Relaxed point defects in WO3 (P21/c)

Each is one defect in a periodic cell, named by the atoms that it adds and removes. Nearby atoms may have rearranged, and its site needn't be the most stable one. Unless it was free, the lattice is the bulk crystal's, which may come from another functional.

One O vacancy (O47W16, charge +2), loosely relaxed in r2SCAN:
63
Lattice="0 -10.3865 0 10.57 0 0.0106 5.0921 -5.1933 7.7446" pbc="T T T"
O 3.935 -6.83 0.012
O 9.264 -6.819 0.015
O 3.991 -1.642 0.032
O 6.659 -3.343 0.119
O 9.225 -1.621 0.052
W 1.254 -9.111 1.548
O 5.049 -10.22 1.644
W 6.535 -9.177 1.629
W 1.248 -3.979 1.625
O 2.424 -10.485 1.715
O 7.754 -10.54 1.691
O 10.371 -10.147 1.707
O 2.451 -5.364 1.677
O 7.724 -5.343 1.674
O 5.047 -4.999 1.668
O 10.331 -5.027 1.657
W 6.515 -4.042 1.99
O 5.426 -7.592 2.119
O 10.744 -2.381 2.13
W 3.924 -11.765 2.198
W 9.207 -11.776 2.22
O 8.056 -7.953 2.165
W 3.885 -6.611 2.213
W 9.233 -6.591 2.208
O 2.763 -2.757 2.159
O 2.72 -8 2.314
O 10.771 -7.624 2.262
O 8.063 -2.78 2.306
O 5.454 -2.41 2.253
O 6.477 -9.406 3.795
O 6.486 -4.367 3.841
O 11.766 -4.216 3.798
O 3.867 -11.347 3.897
O 9.231 -11.331 3.921
O 9.148 -6.16 3.899
O 3.932 -6.146 3.899
O 4.948 -13.188 5.513
O 10.207 -13.185 5.55
O 7.62 -12.839 5.468
O 12.901 -12.818 5.527
W 6.442 -8.996 5.499
O 4.92 -7.985 5.544
O 10.251 -8.044 5.55
O 7.628 -7.629 5.523
O 12.883 -7.644 5.542
W 11.727 -3.815 5.504
W 6.466 -3.809 5.592
O 5.298 -10.571 6.026
O 7.918 -10.261 6.012
O 13.161 -10.214 5.988
O 10.621 -5.404 6.029
O 13.219 -5.054 6.015
W 9.143 -11.591 6.06
W 14.399 -11.62 6.051
O 10.649 -10.537 6.1
W 11.753 -8.902 6.14
W 9.131 -6.432 6.069
W 14.425 -6.402 6.091
O 5.35 -5.37 6.129
O 7.939 -5.037 6.06
O 6.426 -13.842 7.608
O 11.701 -13.979 7.667
O 6.413 -8.784 7.661

One O vacancy (O47W16, charge +1, atomic moments summing to 1 μB), loosely relaxed in r2SCAN:
63
Lattice="0 -10.3865 0 10.57 0 0.0106 5.0921 -5.1933 7.7446" pbc="T T T"
O 4.097 -1.667 0.047
O 4.034 -6.798 0.065
O 9.354 -6.84 0.093
O 9.318 -1.572 0.076
O 2.409 -10.7 1.423
W 1.412 -9.273 1.642
O 7.701 -10.584 1.704
O 5.018 -10.193 1.733
W 6.563 -9.14 1.674
O 2.457 -5.375 1.679
O 7.584 -5.381 1.66
W 1.314 -3.936 1.681
W 6.476 -3.777 1.697
O 10.327 -10.1 1.834
O 10.387 -5.173 1.761
O 5.02 -4.97 1.8
O 2.651 -7.965 2.142
O 8.15 -8.003 2.108
W 8.974 -6.356 2.124
O 2.787 -2.785 2.131
O 8.049 -2.788 2.119
W 3.944 -11.71 2.215
W 9.227 -11.709 2.211
O 5.427 -7.619 2.184
W 3.954 -6.491 2.203
O 10.698 -2.447 2.171
O 5.453 -2.344 2.326
O 6.548 -9.389 3.825
O 11.835 -9.361 3.777
O 6.575 -4.214 3.845
O 11.83 -4.204 3.828
O 9.125 -11.409 3.933
O 3.764 -11.313 3.907
O 3.843 -6.212 3.929
O 9.105 -6.193 3.872
O 4.909 -13.192 5.506
W 6.458 -9.008 5.537
W 11.726 -9.003 5.515
O 10.205 -8.021 5.507
W 6.443 -3.803 5.547
W 11.737 -3.818 5.54
O 10.199 -13.218 5.565
O 7.6 -12.803 5.625
O 12.888 -12.802 5.618
O 4.917 -8.022 5.568
O 7.602 -7.606 5.61
O 12.886 -7.628 5.628
O 5.348 -10.611 6.005
O 10.655 -10.602 6.004
O 5.367 -5.4 6.027
O 10.647 -5.421 6
W 9.137 -11.611 6.094
W 14.411 -11.611 6.111
O 7.958 -10.225 6.074
O 13.229 -10.23 6.125
W 9.132 -6.414 6.095
W 14.428 -6.412 6.099
O 7.963 -5.03 6.121
O 13.243 -5.036 6.065
O 11.658 -13.996 7.699
O 6.305 -13.921 7.727
O 6.359 -8.812 7.704
O 11.577 -8.74 7.712

One O vacancy (O47W16, charge +2), loosely relaxed in HSE06:
63
Lattice="0 -10.3865 0 10.57 0 0.0106 5.0921 -5.1933 7.7446" pbc="T T T"
O 3.922 -6.784 0.014
O 9.258 -6.768 0.014
O 3.986 -1.592 0.03
O 6.67 -3.392 0.117
O 9.219 -1.569 0.052
W 6.535 -9.182 1.629
W 1.257 -9.131 1.557
W 1.247 -3.98 1.626
O 7.78 -10.509 1.735
O 5.072 -10.242 1.669
O 10.396 -10.176 1.738
O 2.477 -5.336 1.72
O 7.747 -5.315 1.716
O 10.354 -5.052 1.682
O 5.07 -5.025 1.686
O 2.45 -10.465 1.76
W 6.512 -4.038 1.99
O 8.032 -7.922 2.129
O 5.4 -7.616 2.08
O 2.736 -2.73 2.125
O 10.72 -2.407 2.093
W 3.923 -11.771 2.2
W 9.205 -11.78 2.223
O 10.754 -7.652 2.231
W 3.883 -6.615 2.211
W 9.236 -6.598 2.203
O 5.43 -2.428 2.215
O 2.692 -7.975 2.29
O 8.04 -2.75 2.281
O 6.468 -9.353 3.794
O 6.475 -4.312 3.843
O 11.755 -4.171 3.797
O 3.869 -11.391 3.898
O 9.25 -11.374 3.924
O 3.943 -6.197 3.898
O 9.16 -6.213 3.897
O 7.643 -12.86 5.5
W 6.446 -8.996 5.499
W 11.729 -3.813 5.502
O 4.968 -13.158 5.55
O 10.23 -13.163 5.59
O 12.928 -12.849 5.556
O 4.945 -7.96 5.584
O 10.273 -8.02 5.573
O 7.656 -7.659 5.553
O 12.91 -7.672 5.566
W 6.463 -3.794 5.6
O 13.131 -10.241 5.937
O 5.272 -10.543 5.997
O 7.895 -10.287 5.966
O 10.596 -5.384 5.999
O 7.912 -5.062 6.02
O 13.195 -5.084 5.968
W 9.147 -11.585 6.061
W 14.39 -11.602 6.05
O 10.627 -10.52 6.075
W 11.755 -8.914 6.144
W 9.123 -6.421 6.068
W 14.431 -6.395 6.091
O 5.33 -5.346 6.106
O 6.437 -13.898 7.617
O 11.708 -14.032 7.666
O 6.418 -8.838 7.662

One O vacancy (O47W16, charge +1, atomic moments summing to 1 μB), loosely relaxed in HSE06:
63
Lattice="0 -10.3865 0 10.57 0 0.0106 5.0921 -5.1933 7.7446" pbc="T T T"
O 3.889 -6.816 0.027
O 9.267 -6.764 0.012
O 4.013 -1.614 0.018
O 6.692 -3.4 0.121
O 9.21 -1.585 0.064
W 1.27 -9.116 1.548
W 6.527 -9.154 1.631
W 1.236 -3.953 1.627
O 2.464 -10.459 1.726
O 7.787 -10.5 1.739
O 5.079 -10.242 1.652
O 10.411 -10.168 1.71
O 2.477 -5.332 1.723
O 7.756 -5.309 1.703
O 5.077 -5.027 1.664
O 10.358 -5.045 1.669
W 6.515 -4.044 1.979
O 8.033 -7.917 2.115
O 5.395 -7.61 2.069
O 2.746 -2.729 2.105
O 10.723 -2.396 2.085
W 3.933 -11.766 2.174
W 9.189 -11.758 2.222
O 10.754 -7.647 2.232
W 3.86 -6.597 2.21
W 9.242 -6.591 2.187
O 5.442 -2.43 2.206
O 2.691 -7.977 2.328
O 8.042 -2.744 2.311
O 6.465 -9.36 3.773
O 6.464 -4.329 3.827
O 11.757 -4.17 3.778
O 3.868 -11.393 3.868
O 9.269 -11.342 3.914
O 3.953 -6.167 3.887
O 9.143 -6.194 3.872
O 5.028 -13.109 5.545
O 7.683 -12.888 5.49
W 6.441 -9.08 5.494
O 10.35 -7.963 5.522
W 11.73 -3.894 5.5
O 10.31 -13.086 5.598
O 12.963 -12.867 5.562
O 5.027 -7.879 5.584
O 7.701 -7.689 5.558
O 12.953 -7.686 5.588
W 6.474 -3.866 5.599
O 13.114 -10.25 5.898
W 14.368 -11.683 6.03
O 5.226 -10.493 5.959
O 7.877 -10.297 5.955
W 9.101 -6.502 6.042
O 10.557 -5.34 5.96
O 7.9 -5.084 6.016
O 13.191 -5.081 5.958
W 9.113 -11.661 6.067
O 10.567 -10.458 6.145
W 11.759 -8.966 6.142
W 14.412 -6.454 6.094
O 5.288 -5.289 6.124
O 6.467 -13.86 7.621
O 11.714 -14.026 7.67
O 6.421 -8.832 7.665
